Relaxed surfaces of Zr2Ga (P63/mmc)

Miller indices refer to the conventional cell with roughly a = 4.9 Å, c = 5.9 Å. A slab's termination, or an adsorbate's site, needn't be the most stable one. Unless it was free, the lattice is the bulk crystal's, which may come from another functional.

A (11-20) slab (10 Ga and 20 Zr atoms), relaxed in r2SCAN:
30
Lattice="5.853 0 0 0 8.419 0 0 0 24.7215" pbc="T T F"
Ga 4.39 2.688 7.525
Zr 1.463 2.908 7.49
Zr 4.39 5.511 7.49
Ga 1.463 5.731 7.525
Zr 0 0 7.581
Zr 2.927 0 7.581
Ga 1.463 1.43 9.909
Zr 0 4.21 9.871
Zr 2.927 4.21 9.871
Ga 4.39 6.989 9.909
Zr 4.39 1.393 9.978
Zr 1.463 7.026 9.978
Zr 0 0 12.361
Zr 2.927 0 12.361
Zr 1.463 2.789 12.361
Ga 4.39 2.849 12.361
Ga 1.463 5.571 12.361
Zr 4.39 5.63 12.361
Zr 4.39 1.393 14.744
Zr 1.463 7.026 14.744
Ga 1.463 1.43 14.813
Ga 4.39 6.989 14.813
Zr 0 4.21 14.85
Zr 2.927 4.21 14.85
Zr 0 0 17.14
Zr 2.927 0 17.14
Ga 4.39 2.688 17.196
Zr 1.463 2.908 17.232
Zr 4.39 5.511 17.232
Ga 1.463 5.731 17.196

A (0001) slab (6 Ga and 12 Zr atoms), relaxed in r2SCAN with the first 9 atoms held:
18
Lattice="4.8607 0 0 -2.4304 4.2095 0 0 0 31.0958" pbc="T T F"
Zr 2.43 1.403 11.89
Ga 0 2.806 11.89
Zr 0 0 13.353
Ga 2.43 1.403 14.816
Zr 0 2.806 14.816
Zr 0 0 16.28
Zr 2.43 1.403 17.743
Ga 0 2.806 17.743
Zr 0 0 19.206
Zr 0 0 7.58
Ga 2.43 1.403 8.745
Zr 0 2.806 9.08
Zr 0 0 10.367
Ga 2.43 1.403 20.691
Zr 0 2.806 20.67
Zr 0 0 22.152
Zr 2.43 1.403 23.537
Ga 0 2.806 23.503

A (10-10) slab (16 Ga and 32 Zr atoms), relaxed in r2SCAN:
48
Lattice="5.853 0 0 0 9.7215 0 0 0 31.8381" pbc="T T F"
Zr 2.939 0 7.876
Zr 5.841 0 7.876
Ga 1.463 2.301 8.871
Zr 4.39 2.502 8.938
Zr 4.39 7.22 8.938
Ga 1.463 7.42 8.871
Zr 1.463 4.861 10.045
Ga 4.39 4.861 10.335
Ga 4.39 0 10.417
Zr 1.463 0 10.522
Zr 2.939 2.452 11.651
Zr 5.841 2.452 11.651
Zr 2.939 7.269 11.651
Zr 5.841 7.269 11.651
Ga 1.463 4.861 12.935
Zr 4.39 4.861 13.096
Zr 4.39 0 13.196
Ga 1.463 0 13.256
Zr 1.463 2.495 14.503
Ga 4.39 2.454 14.52
Zr 1.463 7.226 14.503
Ga 4.39 7.267 14.52
Zr 0.086 0 15.945
Zr 2.841 0 15.945
Zr 3.012 4.861 15.893
Zr 5.767 4.861 15.893
Ga 1.463 2.406 17.318
Zr 4.39 2.365 17.335
Ga 1.463 7.315 17.318
Zr 4.39 7.356 17.335
Zr 1.463 4.861 18.642
Ga 4.39 4.861 18.582
Zr 1.463 0 18.742
Ga 4.39 0 18.903
Zr 0.012 2.408 20.187
Zr 2.914 2.408 20.187
Zr 0.012 7.313 20.187
Zr 2.914 7.313 20.187
Zr 4.39 4.861 21.316
Ga 1.463 4.861 21.421
Ga 1.463 0 21.503
Zr 4.39 0 21.793
Zr 1.463 2.359 22.9
Zr 1.463 7.362 22.9
Ga 4.39 2.56 22.967
Ga 4.39 7.162 22.967
Zr 0.012 4.861 23.962
Zr 2.914 4.861 23.962

A (10-12) slab (10 Ga and 20 Zr atoms), relaxed in r2SCAN:
30
Lattice="4.8607 0 0 0 10.2537 0 0 0 25.4125" pbc="T T F"
Zr 0 4.978 7.534
Ga 2.43 9.915 7.599
Zr 0 1.668 7.921
Zr 2.43 6.838 8.026
Ga 2.43 3.659 8.219
Zr 0 8.825 8.334
Zr 2.43 1.357 9.882
Ga 0 6.497 9.913
Zr 0 3.363 10.192
Zr 2.43 8.408 10.39
Ga 0 0.191 10.697
Zr 2.43 5.321 10.702
Ga 2.43 3.035 12.271
Zr 0 8.149 12.355
Zr 0 5.012 12.706
Zr 2.43 10.138 12.706
Zr 0 1.874 13.057
Ga 2.43 6.988 13.141
Zr 2.43 4.702 14.711
Ga 0 9.832 14.716
Zr 2.43 1.615 15.023
Zr 0 6.66 15.221
Ga 0 3.526 15.5
Zr 2.43 8.666 15.53
Zr 0 1.198 17.079
Ga 2.43 6.364 17.194
Zr 2.43 3.185 17.386
Zr 0 8.355 17.491
Ga 2.43 0.108 17.814
Zr 0 5.045 17.879

A (21-30) slab (28 Ga and 56 Zr atoms), relaxed in r2SCAN:
84
Lattice="5.853 0 0 0 25.7206 0 0 0 26.1373" pbc="T T F"
Zr 2.975 25.619 7.758
Zr 5.805 25.619 7.758
Zr 4.39 22.829 8.063
Ga 1.463 23.111 8.101
Ga 1.463 10.011 8.167
Zr 4.39 10.015 8.196
Zr 1.463 20.325 8.537
Zr 1.463 7.334 8.599
Ga 4.39 7.234 8.684
Ga 4.39 20.074 8.659
Zr 0.003 17.483 9.138
Zr 2.924 17.483 9.138
Zr 2.933 4.612 9.174
Zr 5.847 4.612 9.174
Ga 1.463 1.978 9.294
Zr 4.39 14.592 9.523
Ga 1.463 14.835 9.554
Zr 4.39 1.849 9.668
Zr 1.463 12.04 9.983
Ga 4.39 11.901 10.182
Ga 4.39 24.783 10.201
Zr 1.463 24.964 10.276
Zr 0.004 22.06 10.623
Zr 2.923 22.06 10.623
Zr 0.014 9.163 10.651
Zr 2.913 9.163 10.651
Ga 1.463 19.305 11.164
Ga 1.463 6.373 11.269
Zr 4.39 6.417 11.337
Zr 4.39 19.261 11.298
Zr 1.463 3.565 11.728
Zr 1.463 16.538 11.732
Ga 4.39 16.465 11.668
Ga 4.39 3.679 11.776
Zr 2.959 13.795 12.163
Zr 5.82 13.795 12.163
Zr 3.021 0.921 12.307
Zr 5.759 0.921 12.307
Ga 1.463 11.034 12.679
Zr 4.39 11.016 12.812
Ga 1.463 23.834 12.826
Zr 4.39 23.896 12.83
Zr 1.463 8.274 13.325
Zr 1.463 21.115 13.308
Ga 4.39 21.177 13.311
Ga 4.39 8.256 13.459
Zr 0.094 18.369 13.831
Zr 2.832 18.369 13.831
Zr 0.033 5.495 13.974
Zr 2.894 5.495 13.974
Zr 4.39 2.752 14.405
Ga 1.463 15.611 14.362
Zr 4.39 15.725 14.409
Ga 1.463 2.825 14.469
Zr 1.463 0.03 14.84
Zr 1.463 12.874 14.801
Ga 4.39 12.917 14.869
Ga 4.39 25.706 14.973
Zr 2.94 10.127 15.486
Zr 5.839 10.127 15.486
Zr 2.93 22.951 15.515
Zr 5.849 22.951 15.515
Zr 4.39 20.047 15.862
Ga 1.463 20.228 15.937
Ga 1.463 7.389 15.955
Zr 4.39 7.251 16.154
Zr 1.463 17.441 16.47
Ga 4.39 4.456 16.583
Zr 1.463 4.699 16.614
Ga 4.39 17.312 16.844
Zr 2.929 1.807 17
Zr 5.85 1.807 17
Zr 0.006 14.678 16.963
Zr 2.92 14.678 16.963
Zr 4.39 11.957 17.538
Ga 1.463 12.056 17.453
Ga 1.463 24.937 17.478
Zr 4.39 24.686 17.601
Zr 1.463 9.275 17.942
Ga 4.39 9.28 17.97
Ga 4.39 21.9 18.036
Zr 1.463 22.182 18.074
Zr 0.048 19.392 18.38
Zr 2.878 19.392 18.38
